Relaxed structures: I4/mmm In(101) on Fm-3m Co2FeGa(100)

5 cells of In(101) on 3 of Co2FeGa(100), with [1-3-1] along [001]; the film is strained by +2.1% and −1.5% in the plane and −0.3% along its normal. The learned potential PET-MAD placed the film on the substrate, for up to three pairs of terminations. DFT then relaxed up to 6 Å on each side of the interface, with the rest of the substrate held and the rest of the film rigid, and the same atoms of each slab alone.

The interface (Co30Fe15Ga15In25), relaxed in r2SCAN+rVV10:
85
Lattice="3.9973 3.9973 0 -7.9945 3.9973 0 0 0 38.4" pbc="T T F"
Ga 0 0 6.501
Fe -1.999 1.999 6.501
Fe 1.999 1.999 6.501
Ga -3.997 3.997 6.501
Ga 0 3.997 6.501
Fe -1.999 5.996 6.501
Co -3.997 1.999 7.914
Co 0 1.999 7.914
Co -5.996 3.997 7.914
Co -1.999 3.997 7.914
Co 1.999 3.997 7.914
Co -3.997 5.996 7.914
Fe 0 0 9.327
Ga -1.999 1.999 9.327
Ga 1.999 1.999 9.327
Fe -3.997 3.997 9.327
Fe 0 3.997 9.327
Ga -1.999 5.996 9.327
Co -3.997 1.999 10.74
Co 0 1.999 10.74
Co -5.996 3.997 10.74
Co -1.999 3.997 10.74
Co 1.999 3.997 10.74
Co -3.997 5.996 10.74
Ga 0 0 12.153
Fe -1.999 1.999 12.153
Fe 1.999 1.999 12.153
Ga -3.997 3.997 12.153
Ga 0 3.997 12.153
Fe -1.999 5.996 12.153
Co -3.997 1.999 13.567
Co 0 1.999 13.567
Co -5.996 3.997 13.567
Co -1.999 3.997 13.567
Co 1.999 3.997 13.567
Co -3.997 5.996 13.567
Ga -1.996 1.998 14.976
Fe -3.998 3.999 14.983
Fe 0.003 3.995 14.968
Ga -5.987 5.988 14.983
Ga -2.002 6.001 14.981
Fe -3.992 7.99 14.982
Co 0.01 1.992 16.383
Co -5.992 3.993 16.411
Co -1.997 4.003 16.38
Co 2.005 3.99 16.382
Co -3.991 5.992 16.414
Co -0.002 5.994 16.381
Ga 0.003 3.989 17.742
Ga -0.021 0.023 17.798
Fe -1.991 1.998 17.823
Fe 1.988 2.011 17.84
Ga -3.965 3.962 17.803
Fe -1.972 5.976 17.836
Co -0.024 2.038 19.193
Co -5.986 3.986 19.207
Co -1.944 3.966 19.191
Co 1.955 4.032 19.187
Co 0.044 5.932 19.195
Co -3.983 5.987 19.197
In 0.014 3.976 21.028
In -5.863 5.875 20.981
In -2.09 6.085 20.98
In -0.354 0.36 21.112
In -3.534 3.533 21.172
In 0.079 3.725 23.942
In -5.494 5.325 23.902
In -2.303 6.154 23.941
In -0.72 0.544 23.992
In -3.071 2.876 23.981
In 0.612 1.975 26.578
In -4.984 3.574 26.578
In -1.786 4.373 26.578
In 1.412 5.173 26.578
In -4.185 6.772 26.578
In -1.229 2.494 29.198
In 1.968 3.293 29.198
In -6.825 4.092 29.198
In -3.628 4.892 29.198
In -0.43 5.691 29.198
In -0.669 0.634 31.898
In -3.067 3.032 31.898
In 0.13 3.831 31.898
In -5.466 5.43 31.898
In -2.268 6.23 31.898

The strained slab of I4/mmm In(101) alone (In25), relaxed in r2SCAN+rVV10:
25
Lattice="3.9973 3.9973 0 -7.9945 3.9973 0 0 0 24" pbc="T T F"
In -1.322 2.334 6.617
In 1.876 3.133 6.617
In -6.918 3.933 6.618
In -3.72 4.733 6.618
In -0.522 5.532 6.617
In -0.692 0.558 9.307
In -3.09 2.957 9.307
In 0.108 3.756 9.306
In -5.488 5.355 9.307
In -2.29 6.154 9.307
In 0.623 1.931 11.987
In -4.974 3.53 11.987
In -1.776 4.33 11.987
In 1.422 5.129 11.987
In -4.174 6.728 11.987
In -1.219 2.45 14.607
In 1.979 3.249 14.607
In -6.815 4.049 14.607
In -3.617 4.848 14.607
In -0.419 5.648 14.607
In -0.659 0.59 17.307
In -3.057 2.988 17.307
In 0.141 3.788 17.307
In -5.455 5.387 17.307
In -2.258 6.186 17.307

The interface (Co30Fe15Ga15In25), relaxed in r2SCAN+rVV10:
85
Lattice="3.9973 3.9973 0 -7.9945 3.9973 0 0 0 40.32" pbc="T T F"
Co -3.997 1.999 7.414
Co 0 1.999 7.414
Co -5.996 3.997 7.414
Co -1.999 3.997 7.414
Co 1.999 3.997 7.414
Co -3.997 5.996 7.414
Fe 0 0 8.827
Ga -1.999 1.999 8.827
Ga 1.999 1.999 8.827
Fe -3.997 3.997 8.827
Fe 0 3.997 8.827
Ga -1.999 5.996 8.827
Co -3.997 1.999 10.24
Co 0 1.999 10.24
Co -5.996 3.997 10.24
Co -1.999 3.997 10.24
Co 1.999 3.997 10.24
Co -3.997 5.996 10.24
Ga 0 0 11.653
Fe -1.999 1.999 11.653
Fe 1.999 1.999 11.653
Ga -3.997 3.997 11.653
Ga 0 3.997 11.653
Fe -1.999 5.996 11.653
Co -3.997 1.999 13.067
Co 0 1.999 13.067
Co -5.996 3.997 13.067
Co -1.999 3.997 13.067
Co 1.999 3.997 13.067
Co -3.997 5.996 13.067
Fe 0 0 14.48
Ga -1.999 1.999 14.48
Ga 1.999 1.999 14.48
Fe -3.997 3.997 14.48
Fe 0 3.997 14.48
Ga -1.999 5.996 14.48
Co -0.001 2.001 15.9
Co -5.994 3.994 15.902
Co -1.999 3.996 15.901
Co 1.994 4 15.902
Co -3.998 5.994 15.9
Co 0 5.994 15.902
Fe -2.001 2.003 17.296
Fe 1.996 1.998 17.286
Ga -3.988 3.996 17.297
Ga -0.011 3.995 17.301
Ga 3.995 3.997 17.288
Fe -1.998 5.989 17.294
Co -5.997 4.005 18.738
Co 1.995 3.986 18.74
Co -0.01 1.997 18.765
Co -2 3.997 18.8
Co -3.989 5.994 18.755
Co -0.004 5.994 18.756
Fe -4.03 3.996 20.105
Fe 0.028 4 20.118
Ga -5.99 5.995 20.148
Fe -4 7.987 20.081
Ga -2.02 1.954 20.169
Ga -1.985 6.043 20.171
In -2.009 4.028 22.319
In 0.25 1.684 22.427
In -4.269 6.427 22.483
In -5.147 3.347 22.67
In 1.121 4.768 22.675
In -0.998 2.781 25.2
In -6.612 4.395 25.25
In -3.35 5.153 25.232
In 2.244 3.541 25.274
In -0.177 5.955 25.309
In -0.556 1.043 27.967
In -2.954 3.441 27.967
In 0.244 4.241 27.967
In -5.352 5.84 27.967
In -2.155 6.639 27.967
In -2.397 1.561 30.588
In 0.801 2.361 30.588
In -4.795 3.96 30.588
In -1.598 4.759 30.588
In -3.996 7.157 30.588
In -1.037 2.899 33.288
In 2.16 3.699 33.288
In -6.634 4.498 33.288
In -3.436 5.298 33.288
In -0.238 6.097 33.288
